Relaxed structures from a DFT study of SiMe3(NMe2) adsorbed on amorphous SiO2 with 2.1 OSiMe3 and 2.1 OH per nm²

They can include metastable forms and reference structures, such as a clean host or a free molecule. Learned potentials proposed many of the starting structures, and made any amorphous part.

A slab (C14H51NO60Si33), relaxed in r2SCAN+rVV10 with the first 34 atoms held:
159
Lattice="12.0481 0 0 -0.1842 12.0409 0 0 0 35" pbc="T T F"
H 6.495 8.504 5
H 1.397 2.37 5.221
H 5.891 4.253 5.189
H 11.44 11.547 5.236
O 0.269 11.591 5.618
O 0.771 2.226 5.933
O 8.161 3.645 6.092
H 10.633 4.226 6.212
Si 6.606 3.958 6.436
Si 6.571 8.685 6.449
Si 0.771 0.764 6.654
O 7.192 10.182 6.744
H 2.94 4.14 6.884
Si 9.444 3.98 7.027
O 5.941 2.668 7.147
O 7.549 7.546 7.092
O 5.076 8.57 7.086
O 2.237 0.405 7.21
O 6.488 5.182 7.481
O 9.145 0.083 7.704
O 11.695 0.874 7.784
O 9.067 5.368 7.81
O 3.884 10.753 7.875
O 9.703 2.679 7.951
Si 7.654 6.183 7.968
Si 7.948 10.878 8
Si 3.326 0.06 8.346
Si 10.2 1.178 8.301
Si 4.285 9.267 8.312
O 8.806 9.659 8.647
O 2.967 8.441 8.835
O 6.863 11.426 9.101
O 5.329 9.28 9.562
O 2.308 11.819 9.685
Si 3.011 4.297 8.33
O 3.007 5.893 8.458
O 4.47 1.164 8.66
Si 5.361 2.516 8.662
O 4.382 3.747 8.988
O 1.804 3.594 9.154
O 7.334 6.447 9.53
Si 2.847 7.019 9.573
O 6.541 2.617 9.779
O 10.34 1.103 9.906
Si 9.183 9.482 10.222
O 1.406 6.781 10.284
O 10.645 10.064 10.509
O 11.74 3.268 10.562
O 4.137 7.022 10.572
Si 1.308 3.316 10.675
O 9.012 7.974 10.745
Si 7.085 11.496 10.698
O 9.039 3.175 10.781
Si 10.454 2.365 10.931
Si 4.977 8.385 10.912
Si 7.601 2.443 10.992
Si 7.679 7.066 10.981
Si 2.008 0.295 11.133
O 7.937 0.861 11.069
O 8.14 10.35 11.113
O 1.982 1.928 11.22
O 0.318 11.843 11.37
O 6.414 7.96 11.512
O 1.718 4.574 11.645
O 5.81 11.308 11.672
Si 1.176 6.113 11.754
Si 11.398 10.644 11.815
O 3.982 9.235 11.861
O 7.998 5.959 12.094
O 2.757 11.61 12.247
O 0.223 9.382 12.327
O 10.722 1.841 12.423
O 11.72 6.101 12.37
O 7.052 2.793 12.474
O 1.937 7.2 12.712
Si 3.36 10.266 12.941
O 10.356 11.286 12.906
H 7.834 10.16 13.151
Si 1.131 8.488 13.332
Si 5.919 11.287 13.319
Si 10.269 0.756 13.525
Si 8.416 5.919 13.67
O 8.716 1.082 13.849
Si 7.314 1.883 13.811
H 4.262 2.995 13.833
O 7.16 10.379 13.806
O 6.16 0.755 13.852
Si 11.286 6.507 13.907
O 9.719 6.888 13.888
O 2.257 9.512 13.868
O 4.549 10.7 13.93
O 8.921 4.43 14.055
H 4.914 4.624 14.064
O 0.084 7.839 14.378
H 1.852 0.029 14.459
O 7.159 6.418 14.539
C 4.473 3.766 14.579
H 8.359 3.975 14.703
H 5.036 8.045 14.734
O 11.101 0.939 14.879
O 11.675 5.333 14.923
H 3.516 4.08 15.001
O 7.095 2.781 15.137
H 11.182 9.947 15.172
C 1.74 0.325 15.502
H 7.214 6.77 15.461
H 2.095 1.355 15.584
H 4.47 6.633 15.617
H 7.669 9.153 15.582
C 4.547 7.722 15.655
H 3.538 8.141 15.663
Si 5.624 3.12 15.889
Si 12.013 0.164 16.025
H 4.685 0.818 15.987
C 11.267 10.44 16.14
H 2.221 11.735 16.096
H 9.024 8.216 16.205
H 1.425 3.352 16.311
H 5.902 10.636 16.439
H 10.177 3.182 16.455
C 8.087 8.709 16.483
Si 11.732 5.102 16.56
H 10.282 10.404 16.61
C 4.974 1.583 16.707
H 2.123 4.931 16.686
H 6.34 5.311 16.802
H -0.102 9.842 16.753
C 1.3 4.25 16.919
H 9.327 4.673 16.859
C 10.239 4.1 17.044
H 10.888 7.38 17.148
N 7.161 7.736 17.069
C 6.012 4.356 17.212
H 0.596 7.306 17.204
Si 5.474 8.288 17.166
H 8.327 9.516 17.19
H 4.096 1.828 17.311
C 5.433 10.151 17.297
H 4.4 10.505 17.34
H 5.724 1.154 17.375
C 11.732 6.75 17.436
C 11.718 0.963 17.68
H 0.011 1.997 17.721
H 5.123 4.533 17.822
H 10.657 0.946 17.938
H 6.796 3.974 17.871
H 1.392 3.967 17.971
H 8.691 6.641 18.007
H 10.256 3.829 18.103
H 5.94 10.503 18.2
C 7.76 7.154 18.268
H 0.208 0.403 18.45
H 11.687 6.61 18.519
H 7.093 6.426 18.726
H 4.651 6.495 18.713
C 4.666 7.585 18.699
H 3.628 7.928 18.729
H 8.008 7.92 19.018
H 5.151 7.929 19.616

A slab (C14H51NO60Si33), relaxed in r2SCAN+rVV10 with the first 34 atoms held:
159
Lattice="12.0481 0 0 -0.1842 12.0409 0 0 0 35" pbc="T T F"
H 6.495 8.504 5
H 1.397 2.37 5.221
H 5.891 4.253 5.189
H 11.44 11.547 5.236
O 0.269 11.591 5.618
O 0.771 2.226 5.933
O 8.161 3.645 6.092
H 10.633 4.226 6.212
Si 6.606 3.958 6.436
Si 6.571 8.685 6.449
Si 0.771 0.764 6.654
O 7.192 10.182 6.744
H 2.94 4.14 6.884
Si 9.444 3.98 7.027
O 5.941 2.668 7.147
O 7.549 7.546 7.092
O 5.076 8.57 7.086
O 2.237 0.405 7.21
O 6.488 5.182 7.481
O 9.145 0.083 7.704
O 11.695 0.874 7.784
O 9.067 5.368 7.81
O 3.884 10.753 7.875
O 9.703 2.679 7.951
Si 7.654 6.183 7.968
Si 7.948 10.878 8
Si 3.326 0.06 8.346
Si 10.2 1.178 8.301
Si 4.285 9.267 8.312
O 8.806 9.659 8.647
O 2.967 8.441 8.835
O 6.863 11.426 9.101
O 5.329 9.28 9.562
O 2.308 11.819 9.685
Si 3.014 4.298 8.331
O 3.018 5.894 8.454
O 4.472 1.162 8.66
Si 5.364 2.514 8.666
O 4.383 3.745 8.99
O 1.804 3.606 9.163
O 7.322 6.434 9.531
Si 2.854 7.018 9.571
O 6.533 2.614 9.803
O 10.335 1.093 9.906
Si 9.206 9.472 10.209
O 1.413 6.784 10.278
O 10.687 10.021 10.468
O 11.735 3.256 10.562
O 4.144 7.021 10.57
Si 1.302 3.319 10.681
O 9.012 7.963 10.719
Si 7.103 11.474 10.701
O 9.039 3.164 10.79
Si 10.454 2.351 10.934
Si 4.968 8.393 10.908
Si 7.603 2.429 11.008
Si 7.669 7.078 10.966
Si 2.013 0.296 11.138
O 7.932 0.849 11.08
O 8.185 10.355 11.102
O 1.98 1.93 11.22
O 0.322 11.836 11.366
O 6.414 7.989 11.498
O 1.687 4.581 11.656
Si 1.163 6.13 11.749
O 5.854 11.254 11.703
O 3.957 9.242 11.84
Si 11.413 10.617 11.782
O 7.967 6.014 12.13
O 11.696 6.173 12.328
O 0.25 9.376 12.316
O 2.765 11.625 12.263
O 10.718 1.828 12.431
O 7.1 2.769 12.515
O 1.944 7.193 12.718
O 10.316 11.245 12.826
Si 3.363 10.269 12.94
Si 1.146 8.488 13.337
H 7.981 10.265 13.341
Si 5.955 11.209 13.349
Si 10.293 0.699 13.5
Si 8.287 6.303 13.716
Si 7.338 1.834 13.842
O 9.713 7.085 13.801
O 7.155 10.228 13.841
O 6.22 0.678 13.882
O 8.752 1.041 13.891
Si 11.238 6.579 13.863
O 2.271 9.512 13.874
O 4.57 10.645 13.931
H 4.401 3.9 13.969
H 7.012 8.137 14.178
O 7.125 7.201 14.393
O 0.096 7.854 14.385
O 8.519 4.947 14.527
H 5.39 5.272 14.495
H 7.88 4.239 14.697
O 11.201 0.769 14.814
C 4.782 4.434 14.844
O 11.513 5.344 14.83
O 7.094 2.77 15.13
H 10.623 9.692 15.254
H 3.923 4.863 15.369
H 4.231 1.353 15.606
H 0.474 2.671 15.721
H 4.207 7.602 15.683
H 1.315 11.035 15.742
H 1.885 3.725 15.765
H 9.136 10.502 15.767
Si 5.727 3.299 15.974
C 10.186 10.333 16.022
H 3.367 9.779 16.223
Si 11.117 11.931 16.233
C 0.958 3.471 16.286
Si 11.896 4.958 16.396
C 4.699 1.833 16.468
H 5.639 6.974 16.492
C 0.872 11.624 16.549
H 1.615 0.518 16.624
H 1.652 6.648 16.625
C 4.739 7.568 16.644
H 8.053 8.006 16.707
H 9.736 3.828 16.81
H 7.041 11.242 16.84
H 5.305 1.083 16.979
H 10.198 9.769 16.959
H 7.12 4.967 17.113
N 5.077 8.911 17.07
H 3.906 2.15 17.151
C 0.748 6.389 17.181
H 0.122 7.284 17.221
C 3.898 9.749 17.178
H 9.49 1.154 17.342
H 1.224 3.085 17.273
C 10.31 4.615 17.303
H 9.687 5.514 17.314
C 6.426 4.19 17.442
H 4.084 7.044 17.362
H 4.171 10.776 17.433
H 1.019 11.068 17.478
C 10.527 0.907 17.585
H 11.066 1.841 17.745
C 7.788 8.019 17.766
H 3.188 9.386 17.942
C 6.961 10.989 17.9
H 5.64 4.667 18.032
H 6.976 3.506 18.093
H 7.519 7.002 18.061
Si 6.404 9.215 18.14
H 1.045 6.142 18.204
H 10.489 4.317 18.339
H 8.676 8.295 18.34
H 7.941 11.144 18.358
H 6.273 11.695 18.371
H 10.524 0.355 18.529
C 5.92 9.01 19.944
H 5.602 7.985 20.153
H 5.093 9.674 20.211
H 6.753 9.239 20.614

A slab (C14H51NO60Si33), relaxed in r2SCAN+rVV10 with the first 34 atoms held:
159
Lattice="12.0481 0 0 -0.1842 12.0409 0 0 0 35" pbc="T T F"
H 6.495 8.504 5
H 1.397 2.37 5.221
H 5.891 4.253 5.189
H 11.44 11.547 5.236
O 0.269 11.591 5.618
O 0.771 2.226 5.933
O 8.161 3.645 6.092
H 10.633 4.226 6.212
Si 6.606 3.958 6.436
Si 6.571 8.685 6.449
Si 0.771 0.764 6.654
O 7.192 10.182 6.744
H 2.94 4.14 6.884
Si 9.444 3.98 7.027
O 5.941 2.668 7.147
O 7.549 7.546 7.092
O 5.076 8.57 7.086
O 2.237 0.405 7.21
O 6.488 5.182 7.481
O 9.145 0.083 7.704
O 11.695 0.874 7.784
O 9.067 5.368 7.81
O 3.884 10.753 7.875
O 9.703 2.679 7.951
Si 7.654 6.183 7.968
Si 7.948 10.878 8
Si 3.326 0.06 8.346
Si 10.2 1.178 8.301
Si 4.285 9.267 8.312
O 8.806 9.659 8.647
O 2.967 8.441 8.835
O 6.863 11.426 9.101
O 5.329 9.28 9.562
O 2.308 11.819 9.685
Si 3.015 4.298 8.331
O 3.021 5.894 8.451
O 4.472 1.162 8.66
Si 5.364 2.514 8.667
O 4.384 3.744 8.99
O 1.805 3.607 9.164
O 7.322 6.433 9.531
Si 2.856 7.017 9.57
O 6.532 2.613 9.804
O 10.335 1.091 9.906
Si 9.207 9.471 10.209
O 1.414 6.782 10.274
O 10.688 10.019 10.467
O 11.735 3.255 10.559
O 4.145 7.02 10.569
Si 1.302 3.319 10.68
O 9.013 7.962 10.719
Si 7.104 11.473 10.701
O 9.04 3.163 10.789
Si 10.454 2.35 10.933
Si 4.968 8.392 10.908
Si 7.604 2.429 11.009
Si 7.669 7.077 10.966
Si 2.014 0.296 11.138
O 7.932 0.848 11.081
O 8.186 10.355 11.102
O 1.98 1.93 11.22
O 0.322 11.837 11.365
O 6.415 7.989 11.498
O 1.683 4.581 11.657
Si 1.161 6.13 11.745
O 5.854 11.252 11.702
O 3.958 9.241 11.839
Si 11.414 10.616 11.78
O 7.967 6.013 12.131
O 11.691 6.181 12.316
O 0.253 9.376 12.314
O 2.764 11.623 12.263
O 10.719 1.827 12.429
O 7.105 2.769 12.517
O 1.943 7.191 12.715
O 10.317 11.243 12.824
Si 3.365 10.268 12.94
Si 1.147 8.486 13.336
H 7.984 10.268 13.341
Si 5.957 11.208 13.349
Si 10.296 0.697 13.499
Si 8.283 6.308 13.717
Si 7.343 1.832 13.843
O 9.712 7.088 13.799
O 7.158 10.227 13.84
O 6.224 0.677 13.881
O 8.757 1.039 13.893
Si 11.236 6.58 13.853
O 2.273 9.508 13.874
O 4.572 10.644 13.93
H 4.411 3.93 14.007
H 7.014 8.149 14.172
O 7.122 7.212 14.385
O 0.096 7.852 14.381
O 8.511 4.957 14.536
H 5.411 5.287 14.552
H 7.876 4.244 14.699
O 11.21 0.766 14.809
O 11.512 5.338 14.811
C 4.798 4.447 14.889
O 7.1 2.767 15.132
H 10.658 9.685 15.248
H 3.945 4.872 15.425
H 4.217 1.366 15.588
H 0.49 2.656 15.652
H 1.902 3.71 15.67
H 4.24 7.568 15.703
H 1.348 11.037 15.7
H 9.172 10.489 15.776
Si 5.74 3.284 15.993
C 10.225 10.324 16.021
C 0.989 3.45 16.211
H 3.399 9.75 16.231
Si 11.152 11.925 16.223
Si 11.931 4.936 16.363
C 4.703 1.814 16.457
H 5.671 6.945 16.515
C 0.913 11.623 16.513
H 1.654 0.519 16.584
H 1.697 6.618 16.566
C 4.774 7.545 16.663
H 8.099 7.997 16.663
H 9.778 3.808 16.809
H 7.069 11.226 16.779
H 5.307 1.041 16.936
H 10.249 9.76 16.957
C 0.806 6.356 17.142
N 5.118 8.891 17.07
H 3.923 2.119 17.161
H 1.279 3.054 17.188
H 7.156 4.91 17.166
H 0.184 7.252 17.208
C 3.94 9.731 17.181
C 10.362 4.59 17.297
H 9.742 5.491 17.324
H 9.544 1.149 17.363
H 4.119 7.032 17.389
H 4.215 10.761 17.42
H 1.073 11.065 17.439
C 6.449 4.138 17.479
C 10.583 0.896 17.59
H 11.129 1.827 17.746
C 7.843 8.011 17.724
C 7.009 10.983 17.843
H 7.573 6.995 18.021
H 3.238 9.377 17.955
H 6.987 3.433 18.117
H 5.669 4.615 18.077
Si 6.464 9.21 18.112
H 1.128 6.096 18.154
H 10.557 4.285 18.328
H 8.736 8.284 18.291
H 7.996 11.147 18.282
H 6.327 11.691 18.319
H 10.592 0.34 18.531
C 6.019 9.022 19.927
H 5.713 7.997 20.155
H 5.194 9.683 20.205
H 6.865 9.265 20.576

A slab (C14H51NO60Si33), relaxed in r2SCAN+rVV10 with the first 34 atoms held:
159
Lattice="12.0481 0 0 -0.1842 12.0409 0 0 0 35" pbc="T T F"
H 6.495 8.504 5
H 1.397 2.37 5.221
H 5.891 4.253 5.189
H 11.44 11.547 5.236
O 0.269 11.591 5.618
O 0.771 2.226 5.933
O 8.161 3.645 6.092
H 10.633 4.226 6.212
Si 6.606 3.958 6.436
Si 6.571 8.685 6.449
Si 0.771 0.764 6.654
O 7.192 10.182 6.744
H 2.94 4.14 6.884
Si 9.444 3.98 7.027
O 5.941 2.668 7.147
O 7.549 7.546 7.092
O 5.076 8.57 7.086
O 2.237 0.405 7.21
O 6.488 5.182 7.481
O 9.145 0.083 7.704
O 11.695 0.874 7.784
O 9.067 5.368 7.81
O 3.884 10.753 7.875
O 9.703 2.679 7.951
Si 7.654 6.183 7.968
Si 7.948 10.878 8
Si 3.326 0.06 8.346
Si 10.2 1.178 8.301
Si 4.285 9.267 8.312
O 8.806 9.659 8.647
O 2.967 8.441 8.835
O 6.863 11.426 9.101
O 5.329 9.28 9.562
O 2.308 11.819 9.685
Si 3.011 4.301 8.331
O 3.01 5.896 8.473
O 4.471 1.165 8.659
Si 5.362 2.517 8.667
O 4.379 3.747 8.986
O 1.798 3.611 9.157
O 7.317 6.453 9.525
Si 2.849 7.027 9.583
O 6.524 2.628 9.805
O 10.335 1.091 9.903
Si 9.172 9.462 10.221
O 1.41 6.808 10.3
O 11.72 3.278 10.539
O 10.66 9.992 10.473
O 4.127 7.041 10.595
Si 1.285 3.326 10.669
Si 7.09 11.502 10.698
O 9.04 3.167 10.754
O 8.987 7.96 10.764
Si 10.45 2.36 10.92
Si 4.972 8.404 10.923
Si 7.601 2.453 11.009
Si 7.657 7.047 10.986
Si 1.981 0.305 11.118
O 7.93 0.87 11.068
O 8.152 10.36 11.109
O 1.956 1.936 11.212
O 0.286 11.847 11.288
O 6.404 7.958 11.523
O 1.667 4.585 11.654
Si 11.426 10.611 11.748
O 5.81 11.321 11.668
Si 1.149 6.13 11.754
O 3.989 9.26 11.885
O 7.938 5.908 12.074
O 0.321 9.395 12.249
O 11.67 6.178 12.317
O 2.689 11.614 12.26
O 10.766 1.81 12.398
O 7.118 2.819 12.513
O 1.913 7.171 12.765
O 10.376 11.218 12.842
Si 3.341 10.298 12.95
H 7.845 10.229 13.204
Si 1.133 8.502 13.327
Si 5.915 11.337 13.316
Si 10.317 0.687 13.463
O 9.302 4.209 13.515
Si 8.506 5.635 13.578
O 6.207 0.803 13.835
O 8.767 0.989 13.788
Si 7.414 1.889 13.835
O 7.115 10.378 13.817
Si 11.223 6.568 13.851
O 9.629 6.811 13.895
O 2.275 9.497 13.896
O 4.519 10.8 13.922
H 10.043 4.119 14.125
H 5.997 7.853 14.051
O -0.01 7.917 14.326
O 7.36 5.586 14.677
O 11.203 0.821 14.797
O 11.639 5.362 14.839
H 4.598 7.055 14.772
C 5.355 7.825 14.933
H 4.868 8.798 15.023
H 4.233 2.045 15.087
O 7.319 2.66 15.233
H 4.457 3.782 15.32
H 6.953 6.264 15.294
H 7.927 8.358 15.356
H 10.553 9.749 15.363
C 4.513 2.809 15.816
H 9.093 10.662 15.759
H 1.286 11.042 15.791
H 0.677 2.915 16.126
N 6.16 7.498 16.125
C 10.118 10.45 16.079
Si 11.105 12.022 16.232
C 7.303 8.414 16.251
H 5.877 0.016 16.437
H 1.92 4.142 16.351
H 6.997 9.462 16.364
Si 6.223 2.476 16.469
H 9.641 3.767 16.524
Si 11.73 5.131 16.488
H 3.316 6.175 16.516
H 1.619 0.565 16.595
H 3.771 2.792 16.618
C 0.854 11.681 16.565
C 0.95 3.797 16.711
H 9.321 5.457 16.886
H 1.118 7.117 16.942
H 3.51 9.207 16.989
H 10.061 9.944 17.047
C 6.299 0.733 17.144
C 10.03 4.64 17.055
H 7.912 8.127 17.109
H 11.459 7.497 17.156
H 9.533 1.369 17.266
H 6.865 4.674 17.345
C 0.17 6.727 17.317
H 7.323 0.426 17.371
H 4.404 5.074 17.357
C 3.926 6.051 17.413
H 0.986 11.171 17.524
C 10.534 1.045 17.563
Si 5.163 7.433 17.588
H 11.127 1.939 17.762
H 1.068 3.497 17.755
C 6.734 3.683 17.785
C 4.234 9.047 17.792
H 4.908 9.907 17.804
H 5.721 0.663 18.07
H 10.018 4.408 18.123
H 7.686 3.39 18.232
H 3.245 6.047 18.268
H 0.271 6.579 18.396
H 10.441 0.487 18.498
H 5.994 3.751 18.586
H 3.683 9.049 18.736
H 7.008 6.385 18.907
C 6.276 7.178 19.067
H 6.812 8.093 19.326
H 5.673 6.897 19.934

A slab (C9H36O60Si32), relaxed in r2SCAN+rVV10 with the first 34 atoms held:
137
Lattice="12.0481 0 0 -0.1842 12.0409 0 0 0 31" pbc="T T F"
H 6.495 8.504 5
H 1.397 2.37 5.221
H 5.891 4.253 5.189
H 11.44 11.547 5.236
O 0.269 11.591 5.618
O 0.771 2.226 5.933
O 8.161 3.645 6.092
H 10.633 4.226 6.212
Si 6.606 3.958 6.436
Si 6.571 8.685 6.449
Si 0.771 0.764 6.654
O 7.192 10.182 6.744
H 2.94 4.14 6.884
Si 9.444 3.98 7.027
O 5.941 2.668 7.147
O 7.549 7.546 7.092
O 5.076 8.57 7.086
O 2.237 0.405 7.21
O 6.488 5.182 7.481
O 9.145 0.083 7.704
O 11.695 0.874 7.784
O 9.067 5.368 7.81
O 3.884 10.753 7.875
O 9.703 2.679 7.951
Si 7.654 6.183 7.968
Si 7.948 10.878 8
Si 3.326 0.06 8.346
Si 10.2 1.178 8.301
Si 4.285 9.267 8.312
O 8.806 9.659 8.647
O 2.967 8.441 8.835
O 6.863 11.426 9.101
O 5.329 9.28 9.562
O 2.308 11.819 9.685
Si 3.014 4.298 8.332
O 3.02 5.894 8.467
O 4.473 1.163 8.66
Si 5.366 2.514 8.668
O 4.38 3.743 8.989
O 1.8 3.613 9.164
O 7.299 6.468 9.512
Si 2.857 7.024 9.578
O 6.534 2.626 9.801
O 10.347 1.097 9.904
Si 9.187 9.471 10.214
O 1.418 6.796 10.294
O 10.676 10.002 10.452
O 11.73 3.273 10.566
O 4.136 7.037 10.589
Si 1.297 3.321 10.679
O 9 7.964 10.742
Si 7.097 11.495 10.705
O 9.045 3.166 10.789
Si 10.456 2.353 10.936
Si 4.976 8.402 10.922
O 7.953 0.863 11.046
Si 7.603 2.439 11.012
Si 7.663 7.067 10.958
Si 2.003 0.301 11.13
O 8.162 10.354 11.106
O 1.973 1.934 11.219
O 0.308 11.842 11.32
O 6.409 7.954 11.529
O 1.687 4.581 11.663
Si 11.43 10.606 11.743
O 5.847 11.328 11.718
Si 1.167 6.127 11.753
O 3.991 9.259 11.875
O 7.974 5.903 12.013
O 0.309 9.377 12.243
O 11.694 6.168 12.326
O 2.732 11.621 12.262
O 10.76 1.799 12.416
O 7.084 2.776 12.509
O 1.93 7.176 12.755
O 10.351 11.203 12.814
Si 3.364 10.293 12.957
Si 1.145 8.504 13.319
H 7.906 10.248 13.32
Si 5.94 11.311 13.373
Si 10.295 0.661 13.46
Si 8.51 5.742 13.534
O 9.19 4.278 13.668
O 8.746 0.977 13.785
O 9.658 6.876 13.828
O 6.208 0.775 13.924
Si 7.394 1.882 13.856
Si 11.242 6.582 13.855
O 2.274 9.509 13.883
O 7.121 10.325 13.874
O 4.546 10.738 13.945
H 9.894 4.205 14.323
O 0.021 7.916 14.335
O 7.296 5.936 14.592
H 6.864 6.794 14.601
O 11.169 0.74 14.802
H 1.844 3.385 14.86
O 11.569 5.38 14.873
H 4.301 3.178 15.044
O 7.355 2.75 15.191
H 5.043 4.776 15.198
H 10.31 9.749 15.375
H 0.404 2.598 15.496
H 2.487 6.301 15.493
C 1.197 3.308 15.737
C 4.791 3.864 15.74
H 8.885 10.694 15.819
H 1.093 10.828 15.91
C 9.91 10.451 16.11
Si 0.5 4.972 16.163
Si 10.975 11.97 16.26
Si 6.32 3.077 16.446
C 1.844 6.242 16.375
H 4.068 4.113 16.52
H 5.367 0.798 16.615
H 1.794 2.893 16.552
H 1.435 7.236 16.568
H 1.512 0.361 16.668
C 0.686 11.52 16.652
H 7.583 5.095 17.081
H 9.863 9.928 17.07
H 9.492 1.501 17.163
H 2.479 5.973 17.223
C 5.89 1.473 17.295
C 10.45 1.107 17.517
H 10.579 4.285 17.498
C 7.235 4.204 17.606
H 0.757 11.036 17.629
H 6.786 0.96 17.655
H 11.118 1.953 17.688
C 11.442 4.936 17.658
H 11.063 5.936 17.881
H 8.102 3.698 18.039
H 5.242 1.65 18.157
H 6.595 4.523 18.433
H 10.279 0.616 18.478
H 11.97 4.577 18.544
